Relaxed surfaces of CoNi3Si8 (Pm-3m)

Miller indices refer to the conventional cell with roughly a = 5.4 Å. A slab's termination, or an adsorbate's site, needn't be the most stable one. Unless it was free, the lattice is the bulk crystal's, which may come from another functional.

A (111) slab (4 Co, 12 Ni and 32 Si atoms), relaxed in r2SCAN:
48
Lattice="7.5676 0 0 3.7838 6.5538 0 0 0 24.8692" pbc="T T F"
Si 0 0 7.098
Si 5.703 3.293 7.136
Si 9.432 3.293 7.136
Si 7.568 6.522 7.136
Ni 1.891 1.092 7.784
Ni 5.676 1.092 7.784
Ni 3.784 4.37 7.784
Co 7.568 4.369 7.817
Si 3.784 2.185 8.548
Si 7.568 2.191 8.536
Si 5.682 5.458 8.536
Si 9.454 5.458 8.536
Si 1.909 1.102 10.097
Si 5.658 1.102 10.097
Si 3.784 4.349 10.097
Si 7.568 4.369 10.073
Co 3.784 2.185 10.873
Ni 7.568 2.183 10.879
Ni 5.674 5.462 10.879
Ni 9.461 5.462 10.879
Si 0 0 11.699
Si 3.784 0.021 11.664
Si 1.91 3.267 11.664
Si 5.658 3.267 11.664
Si 3.784 2.185 13.171
Si 7.568 2.164 13.205
Si 5.658 5.472 13.205
Si 9.478 5.472 13.205
Co 0 0 13.996
Ni 3.784 0.002 13.99
Ni 1.893 3.276 13.99
Ni 5.674 3.276 13.99
Si 1.874 1.082 14.772
Si 5.693 1.082 14.772
Si 3.784 4.389 14.772
Si 7.568 4.369 14.796
Si 0 0 16.321
Si 5.682 3.28 16.333
Si 9.454 3.28 16.333
Si 7.568 6.547 16.333
Ni 1.892 1.093 17.086
Ni 5.675 1.093 17.086
Ni 3.784 4.369 17.086
Co 7.568 4.369 17.052
Si 7.568 2.216 17.733
Si 5.703 5.446 17.733
Si 9.432 5.446 17.733
Si 3.784 2.185 17.772

A (110) slab (3 Co, 9 Ni and 24 Si atoms), relaxed in r2SCAN with the first 12 atoms held:
36
Lattice="5.3511 0 0 0 7.5676 0 0 0 23.4943" pbc="T T F"
Si 1.327 0 10.823
Si 4.024 0 10.823
Ni 2.676 1.892 10.809
Si 1.327 3.784 10.794
Si 4.024 3.784 10.794
Ni 2.676 5.676 10.809
Co 0 0 12.7
Si 1.327 1.877 12.7
Si 4.024 1.877 12.7
Ni 0 3.784 12.7
Si 1.327 5.69 12.7
Si 4.024 5.69 12.7
Si 1.243 0 6.982
Si 4.108 0 6.982
Ni 2.676 1.887 7.029
Si 1.247 3.784 7.001
Si 4.104 3.784 7.001
Ni 2.676 5.681 7.029
Si 1.327 1.913 8.863
Si 4.024 1.913 8.863
Si 1.327 5.654 8.863
Si 4.024 5.654 8.863
Ni 0 0 8.984
Co 0 3.784 8.987
Ni 2.676 1.9 14.516
Ni 2.676 5.668 14.516
Si 1.333 0 14.623
Si 4.018 0 14.623
Si 1.318 3.784 14.67
Si 4.033 3.784 14.67
Ni 0 0 16.458
Si 1.416 1.905 16.517
Si 3.935 1.905 16.517
Co 0 3.784 16.461
Si 1.416 5.662 16.517
Si 3.935 5.662 16.517

A (221) slab (6 Co, 18 Ni and 48 Si atoms), relaxed in r2SCAN with the first 28 atoms held:
72
Lattice="7.5676 0 0 3.7838 11.3515 0 0 0 24.7361" pbc="T T F"
Si 1.877 1.271 10.577
Si 5.69 1.271 10.577
Si 7.568 6.942 10.591
Si 3.784 6.952 10.564
Ni 3.784 2.523 11.02
Co 7.568 2.523 11.02
Si 3.784 9.455 11.448
Si 1.877 3.774 11.462
Si 5.69 3.774 11.462
Si 7.568 9.445 11.476
Ni 5.676 10.721 11.912
Ni 9.46 10.721 11.912
Si 7.568 0.645 12.347
Si 3.784 0.636 12.375
Si 5.69 6.316 12.361
Si 9.445 6.316 12.361
Ni 3.784 7.568 12.804
Co 7.568 7.568 12.804
Si 7.568 3.148 13.232
Si 5.69 8.819 13.246
Si 9.445 8.819 13.246
Si 3.784 3.138 13.26
Ni 1.892 4.414 13.695
Ni 5.676 4.414 13.695
Si 1.907 0.01 14.145
Si 5.661 0.01 14.145
Si 7.568 5.69 14.131
Si 3.784 5.681 14.159
Si 1.903 2.635 7.171
Si 5.665 2.635 7.171
Co 3.784 3.846 7.515
Ni 7.568 3.87 7.53
Si 1.908 5.158 7.91
Si 5.659 5.158 7.91
Si 3.784 10.72 8.027
Si 7.568 10.744 7.986
Ni 1.894 0.656 8.37
Ni 5.674 0.656 8.37
Si 3.784 1.941 8.743
Si 7.568 1.923 8.774
Si 5.646 7.521 8.755
Si 9.49 7.521 8.755
Co 3.784 8.807 9.249
Ni 7.568 8.786 9.219
Si 3.784 4.432 9.647
Si 5.67 10.06 9.645
Si 9.465 10.06 9.645
Si 7.568 4.434 9.696
Ni 1.898 5.66 10.211
Ni 5.67 5.66 10.211
Co 3.784 1.276 14.508
Ni 7.568 1.275 14.515
Si 1.914 2.482 15.039
Si 5.653 2.482 15.039
Si 3.784 8.198 15.075
Si 7.568 8.208 15.052
Ni 5.672 9.495 15.496
Ni 9.463 9.495 15.496
Si 7.568 10.788 15.939
Si 1.898 5.012 15.966
Si 5.669 5.012 15.966
Si 3.784 10.778 15.977
Co 3.784 6.263 16.33
Ni 7.568 6.279 16.348
Si 5.646 7.516 16.7
Si 9.489 7.516 16.7
Si 3.784 1.771 16.797
Si 7.568 1.762 16.816
Ni 1.889 3.064 17.211
Ni 5.679 3.064 17.211
Si 3.784 4.343 17.547
Si 7.568 4.333 17.585

A (100) slab (2 Co, 6 Ni and 16 Si atoms), relaxed in r2SCAN:
24
Lattice="5.3511 0 0 0 5.3511 0 0 0 24.7223" pbc="T T F"
Ni 2.676 0 7.333
Si 1.326 1.453 8.34
Si 4.025 1.453 8.34
Si 1.326 3.898 8.34
Si 4.025 3.898 8.34
Co 0 0 9.648
Ni 2.676 2.676 9.845
Si 1.328 1.299 11.018
Si 4.023 1.299 11.018
Si 1.328 4.052 11.018
Si 4.023 4.052 11.018
Ni 0 2.676 12.325
Ni 2.676 0 12.397
Si 1.299 1.328 13.704
Si 4.052 1.328 13.704
Si 1.299 4.023 13.704
Si 4.052 4.023 13.704
Ni 2.676 2.676 14.877
Co 0 0 15.074
Si 1.453 1.326 16.382
Si 3.898 1.326 16.382
Si 1.453 4.025 16.382
Si 3.898 4.025 16.382
Ni 0 2.676 17.389
